Relaxed structures: Im-3m Li(100) on P6/mmm LaZn5(10-10)

8 cells of Li(100) on 4 of LaZn5(10-10), with [010] along [1-213]; the film is strained by −1.6% and −4.8% in the plane and +6.3% along its normal. The learned potential PET-MAD placed the film on the substrate, for up to three pairs of terminations. DFT then relaxed up to 6 Å on each side of the interface, with the rest of the substrate held and the rest of the film rigid, and the same atoms of each slab alone.

The interface (La12Li56Zn60), relaxed in r2SCAN+rVV10:
128
Lattice="4.1829 5.4098 0 -12.5488 5.4098 0 0 0 38.4" pbc="T T F"
La -4.185 2.705 6.993
La -0.002 2.705 6.993
La -8.368 8.115 6.993
La -4.185 8.115 6.993
Zn -10.461 5.41 7.083
Zn -6.278 5.41 7.083
Zn -2.095 5.41 7.083
Zn 2.088 5.41 7.083
Zn -0.004 0.002 8.532
Zn -8.37 5.412 8.532
Zn -4.187 5.412 8.532
Zn -0.004 5.412 8.532
Zn -2.095 1.387 9.305
Zn -6.278 4.02 9.302
Zn -2.095 4.02 9.302
Zn 2.088 4.02 9.302
Zn -10.461 6.797 9.305
Zn -6.278 6.797 9.305
Zn -2.095 6.797 9.305
Zn -6.278 9.43 9.302
Zn -4.186 2.704 10.09
Zn -0.003 2.704 10.09
Zn -8.369 8.114 10.09
Zn -4.186 8.114 10.09
La 0.001 0 11.621
Zn -2.094 2.702 11.628
Zn 2.089 2.702 11.628
La -8.364 5.41 11.621
La -4.181 5.41 11.621
La 0.002 5.41 11.621
Zn -6.277 8.112 11.628
Zn -2.094 8.112 11.628
Zn -4.183 2.705 13.146
Zn 0 2.705 13.146
Zn -8.366 8.115 13.146
Zn -4.183 8.115 13.146
Zn -2.091 1.353 13.927
Zn -6.274 4.057 13.927
Zn -2.091 4.057 13.927
Zn 2.091 4.057 13.927
Zn -10.457 6.762 13.927
Zn -6.274 6.762 13.927
Zn -2.091 6.762 13.927
Zn -6.274 9.467 13.927
Zn -12.532 5.417 14.702
Zn -8.38 5.398 14.694
Zn -4.183 5.416 14.72
Zn -0.002 5.408 14.72
La -0.002 2.684 16.25
Zn -6.297 5.338 16.245
Zn 2.11 5.466 16.242
La -8.372 8.107 16.188
La -4.184 2.707 16.252
Zn -10.446 5.408 16.302
Zn -2.095 5.405 16.269
La -4.176 8.142 16.255
Zn -4.209 5.408 17.869
Zn 0.022 5.407 17.853
Zn -8.322 10.782 17.891
Zn -8.406 5.45 17.959
Zn 2.144 4.033 18.344
Zn -6.324 6.809 18.298
Zn -2.108 4.048 18.572
Zn -2.072 6.759 18.563
Zn -2.015 1.371 18.663
Zn -6.349 4.034 18.69
Zn -10.475 6.818 18.675
Zn -6.266 9.409 18.661
Zn -4.184 2.686 19.429
Zn -8.361 8.101 19.429
Zn 0.106 3.029 19.486
Zn -4.294 7.719 19.49
Li 0.174 0.586 20.405
Li 0.097 5.635 20.438
Li -8.575 4.687 20.452
Li -4.236 5.122 20.462
Li -6.574 6.753 20.813
Li -2.035 2.828 20.911
Li 2.363 3.889 20.86
Li -2.152 7.944 20.914
Li -9.563 6.843 21.786
Li -7.166 9.255 21.777
Li -2.061 5.375 22.279
Li 0.265 3.147 22.398
Li -4.47 7.566 22.39
Li -4.179 2.662 22.489
Li -6.604 4.666 22.634
Li 2.411 6.057 22.592
Li -9.192 4.491 24.019
Li -11.728 6.214 24.01
Li -7.119 7.142 24.025
Li -9.617 8.988 24.027
Li -4.329 5.102 24.175
Li 0.176 5.613 24.187
Li -1.888 3.042 24.297
Li -2.29 7.666 24.296
Li -4.179 2.651 25.999
Li 0.527 3.327 25.999
Li -6.793 4.679 25.999
Li -2.087 5.355 25.999
Li 2.619 6.032 25.999
Li -9.407 6.708 25.999
Li -4.702 7.384 25.999
Li -7.316 9.413 25.999
Li -1.829 2.991 27.794
Li -9.149 4.343 27.794
Li -4.444 5.02 27.794
Li 0.262 5.696 27.794
Li -11.764 6.372 27.794
Li -7.058 7.048 27.794
Li -2.352 7.724 27.794
Li -9.672 9.077 27.794
Li -4.183 2.658 29.608
Li 0.522 3.334 29.608
Li -6.798 4.686 29.608
Li -2.092 5.362 29.608
Li 2.614 6.039 29.608
Li -9.412 6.715 29.608
Li -4.706 7.391 29.608
Li -7.321 9.42 29.608
Li -1.834 2.999 31.553
Li -9.154 4.352 31.553
Li -4.448 5.028 31.553
Li 0.258 5.704 31.553
Li -11.768 6.38 31.553
Li -7.062 7.057 31.553
Li -2.357 7.733 31.553
Li -9.677 9.085 31.553

The strained slab of Im-3m Li(100) alone (Li56), relaxed in r2SCAN+rVV10:
56
Lattice="4.1829 5.4098 0 -12.5488 5.4098 0 0 0 25.6" pbc="T T F"
Li -1.831 2.987 7.247
Li -9.152 4.339 7.247
Li -4.446 5.015 7.247
Li 0.26 5.692 7.247
Li -11.766 6.368 7.247
Li -7.06 7.044 7.247
Li -2.354 7.72 7.247
Li -9.674 9.073 7.247
Li -4.181 2.645 9.192
Li 0.525 3.321 9.192
Li -6.796 4.674 9.192
Li -2.09 5.35 9.192
Li 2.616 6.026 9.192
Li -9.41 6.703 9.192
Li -4.704 7.379 9.192
Li -7.318 9.408 9.192
Li -1.826 2.979 11.007
Li -9.146 4.332 11.007
Li -4.44 5.008 11.007
Li 0.265 5.684 11.007
Li -11.761 6.361 11.007
Li -7.055 7.037 11.007
Li -2.349 7.713 11.007
Li -9.669 9.066 11.007
Li -4.176 2.639 12.799
Li 0.53 3.315 12.799
Li -6.791 4.667 12.799
Li -2.085 5.344 12.799
Li 2.621 6.02 12.799
Li -9.405 6.696 12.799
Li -4.699 7.372 12.799
Li -7.314 9.401 12.799
Li -1.827 2.979 14.594
Li -9.147 4.332 14.594
Li -4.441 5.008 14.594
Li 0.265 5.684 14.594
Li -11.761 6.36 14.594
Li -7.055 7.037 14.594
Li -2.35 7.713 14.594
Li -9.67 9.065 14.594
Li -4.181 2.646 16.407
Li 0.525 3.322 16.407
Li -6.795 4.674 16.407
Li -2.089 5.351 16.407
Li 2.616 6.027 16.407
Li -9.41 6.703 16.407
Li -4.704 7.379 16.407
Li -7.318 9.408 16.407
Li -1.831 2.987 18.353
Li -9.151 4.34 18.353
Li -4.445 5.016 18.353
Li 0.26 5.692 18.353
Li -11.766 6.369 18.353
Li -7.06 7.045 18.353
Li -2.354 7.721 18.353
Li -9.674 9.073 18.353

The interface (La12Li56Zn60), relaxed in r2SCAN+rVV10:
128
Lattice="4.1829 5.4098 0 -12.5488 5.4098 0 0 0 38.4" pbc="T T F"
Zn -2.096 1.277 6.864
Zn -6.28 4.127 6.867
Zn -2.097 4.127 6.867
Zn 2.086 4.127 6.867
Zn -10.462 6.687 6.864
Zn -6.279 6.687 6.864
Zn -2.096 6.687 6.864
Zn -6.28 9.537 6.867
Zn -4.189 2.7 7.217
Zn -0.006 2.7 7.217
Zn -8.372 8.11 7.217
Zn -4.189 8.11 7.217
La -8.365 5.407 8.877
La -4.182 5.407 8.877
La 0.001 5.407 8.877
La -8.365 10.817 8.877
Zn -2.094 2.702 9.038
Zn 2.089 2.702 9.038
Zn -6.277 8.112 9.038
Zn -2.094 8.112 9.038
Zn -4.185 2.702 10.505
Zn -0.002 2.702 10.505
Zn -8.368 8.111 10.505
Zn -4.185 8.111 10.505
Zn -2.093 1.341 11.279
Zn -6.275 4.071 11.272
Zn -2.092 4.071 11.272
Zn 2.09 4.071 11.272
Zn -10.459 6.751 11.279
Zn -6.276 6.751 11.279
Zn -2.093 6.751 11.279
Zn -6.275 9.48 11.272
Zn 0 0 12.019
Zn -8.366 5.41 12.019
Zn -4.183 5.41 12.019
Zn 0 5.41 12.019
La -4.183 2.705 13.58
La 0 2.705 13.58
Zn -10.457 5.41 13.58
Zn -6.274 5.41 13.58
Zn -2.091 5.41 13.58
Zn 2.091 5.41 13.58
La -8.366 8.115 13.58
La -4.183 8.115 13.58
Zn -12.536 5.414 15.082
Zn -8.361 5.405 15.124
Zn -4.191 5.404 15.108
Zn -0.005 5.407 15.066
Zn -2.098 1.335 15.908
Zn -2.093 4.062 15.929
Zn 2.103 4.059 15.889
Zn -10.445 6.742 15.943
Zn -6.269 6.742 15.946
Zn -2.098 6.751 15.914
Zn -6.272 9.473 15.937
Zn -6.276 4.068 15.959
Zn -4.196 2.699 16.688
Zn 0.01 2.685 16.661
Zn -8.365 8.097 16.686
Zn -4.189 8.115 16.699
La -0.031 0.024 18.138
La 0.002 5.365 18.103
Zn -2.075 2.672 18.243
La -8.355 5.401 18.238
La -4.106 5.383 18.201
Zn -10.441 8.122 18.249
Zn -6.295 8.106 18.243
Zn -6.317 2.726 18.283
Zn -4.237 2.562 19.674
Zn -8.36 8.216 19.737
Zn 0.093 2.739 19.777
Zn -4.303 8.038 19.778
Li 2.174 3.888 20.74
Li -6.54 6.756 20.7
Li -6.201 9.468 20.69
Li -2.222 7.2 20.812
Li -2.122 2.312 20.91
Li -4.983 4.532 21.225
Li -0.077 5.36 21.214
Li 0.065 0.443 21.319
Li -9.727 6.651 21.641
Li -7.643 4.297 21.923
Li -2.503 4.834 22.492
Li -4.678 7.152 22.46
Li -8.009 8.75 22.504
Li 0.135 2.935 22.588
Li -4.368 2.238 22.663
Li 2.143 5.564 23.087
Li -7.354 6.466 24.083
Li -5.471 9.479 24.11
Li -4.927 4.63 24.284
Li -11.993 5.927 24.298
Li -2.613 7.388 24.293
Li -10.099 8.465 24.384
Li -2.16 2.631 24.451
Li -0.263 5.255 24.458
Li -4.566 2.221 26.206
Li 0.14 2.898 26.206
Li -7.18 4.25 26.206
Li -2.474 4.926 26.206
Li 2.232 5.603 26.206
Li -9.794 6.279 26.206
Li -5.088 6.955 26.206
Li -7.703 8.984 26.206
Li 0.398 0.533 28.001
Li -2.216 2.562 28.001
Li 2.49 3.238 28.001
Li -4.83 4.591 28.001
Li -0.124 5.267 28.001
Li -7.445 6.619 28.001
Li -2.739 7.296 28.001
Li -5.353 9.324 28.001
Li -4.57 2.229 29.814
Li 0.136 2.905 29.814
Li -7.184 4.257 29.814
Li -2.479 4.934 29.814
Li 2.227 5.61 29.814
Li -9.799 6.286 29.814
Li -5.093 6.962 29.814
Li -7.707 8.991 29.814
Li 0.394 0.542 31.76
Li -2.22 2.57 31.76
Li 2.486 3.247 31.76
Li -4.835 4.599 31.76
Li -0.129 5.275 31.76
Li -7.449 6.628 31.76
Li -2.743 7.304 31.76
Li -5.358 9.333 31.76

The interface (La12Li56Zn60), relaxed in r2SCAN+rVV10:
128
Lattice="4.1829 5.4098 0 -12.5488 5.4098 0 0 0 38.4" pbc="T T F"
Zn -8.375 5.402 6.694
Zn -4.192 5.402 6.694
Zn -0.009 5.402 6.694
Zn 4.174 5.402 6.694
Zn -2.099 1.282 7.462
Zn -6.28 4.118 7.466
Zn -2.097 4.118 7.466
Zn 2.086 4.118 7.466
Zn -10.464 6.692 7.462
Zn -6.282 6.692 7.462
Zn -2.099 6.692 7.462
Zn -6.28 9.527 7.466
Zn -4.189 2.699 7.797
Zn -0.006 2.699 7.797
Zn -8.372 8.109 7.797
Zn -4.189 8.109 7.797
Zn -2.093 2.702 9.639
Zn 2.09 2.702 9.639
Zn -6.276 8.112 9.639
Zn -2.093 8.112 9.639
La -8.364 5.408 9.676
La -4.181 5.408 9.676
La 0.002 5.408 9.676
La -8.364 10.818 9.676
Zn -4.183 2.702 11.209
Zn 0 2.702 11.209
Zn -8.366 8.112 11.209
Zn -4.183 8.112 11.209
Zn -2.091 1.353 11.95
Zn -6.274 4.057 11.95
Zn -2.091 4.057 11.95
Zn 2.091 4.057 11.95
Zn -10.457 6.762 11.95
Zn -6.274 6.762 11.95
Zn -2.091 6.762 11.95
Zn -6.274 9.467 11.95
Zn 0 0 12.731
Zn -8.366 5.41 12.731
Zn -4.183 5.41 12.731
Zn 0 5.41 12.731
La -4.189 2.696 14.324
La 0.003 2.715 14.324
Zn -10.46 5.411 14.271
Zn -6.273 5.407 14.271
Zn -2.092 5.405 14.294
Zn 2.089 5.415 14.294
La -8.364 8.123 14.296
La -4.187 8.107 14.295
Zn -0.001 0.008 15.79
Zn -8.368 5.41 15.765
Zn -4.185 5.402 15.793
Zn -0.002 5.41 15.817
Zn -6.288 4.021 16.614
Zn -6.29 6.747 16.559
Zn -10.448 6.798 16.614
Zn -6.263 9.482 16.558
Zn -2.083 1.373 16.662
Zn -2.103 4.035 16.662
Zn 2.099 4.071 16.654
Zn -2.103 6.748 16.654
Zn -8.381 8.145 17.403
Zn -4.174 8.081 17.402
Zn -4.204 2.682 17.482
Zn 0.017 2.728 17.483
La -12.44 5.446 18.806
La -8.365 5.409 18.805
La -4.298 5.372 18.812
La -0.003 5.41 18.81
Zn -6.278 8.119 18.788
Zn -2.095 2.701 19.095
Zn -2.195 8.028 19.081
Zn -10.36 8.193 19.085
Li -4.266 2.592 20.793
Li 0.071 2.804 20.789
Li -4.742 7.751 20.815
Li -7.85 8.467 20.801
Li -2.15 4.907 21.123
Li 2.145 5.877 21.125
Li -6.656 4.301 21.261
Li -10.107 6.473 21.258
Li 2.41 3.472 22.443
Li -2.438 7.309 22.439
Li -2.099 2.689 22.689
Li -9.555 4.16 22.677
Li -7.21 6.632 22.66
Li 0.288 0.411 22.793
Li -4.499 4.982 22.778
Li -0.008 5.399 22.847
Li -4.473 2.45 24.411
Li 0.262 2.939 24.419
Li -7.077 4.304 24.418
Li -9.682 6.489 24.422
Li -4.885 7.205 24.454
Li -7.698 8.992 24.453
Li -2.307 5.07 24.564
Li 2.276 5.719 24.57
Li 0.507 0.662 26.314
Li -2.107 2.691 26.314
Li 2.598 3.367 26.314
Li -4.722 4.72 26.314
Li -0.016 5.396 26.314
Li -7.336 6.749 26.314
Li -2.63 7.425 26.314
Li -5.244 9.454 26.314
Li -4.464 2.355 28.109
Li 0.242 3.032 28.109
Li -7.078 4.384 28.109
Li -2.372 5.06 28.109
Li 2.334 5.737 28.109
Li -9.692 6.413 28.109
Li -4.987 7.089 28.109
Li -7.601 9.118 28.109
Li 0.502 0.669 29.923
Li -2.112 2.698 29.923
Li 2.594 3.374 29.923
Li -4.726 4.727 29.923
Li -0.021 5.403 29.923
Li -7.341 6.756 29.923
Li -2.635 7.432 29.923
Li -5.249 9.46 29.923
Li -4.468 2.364 31.868
Li 0.238 3.04 31.868
Li -7.082 4.392 31.868
Li -2.377 5.069 31.868
Li 2.329 5.745 31.868
Li -9.697 6.421 31.868
Li -4.991 7.097 31.868
Li -7.605 9.126 31.868
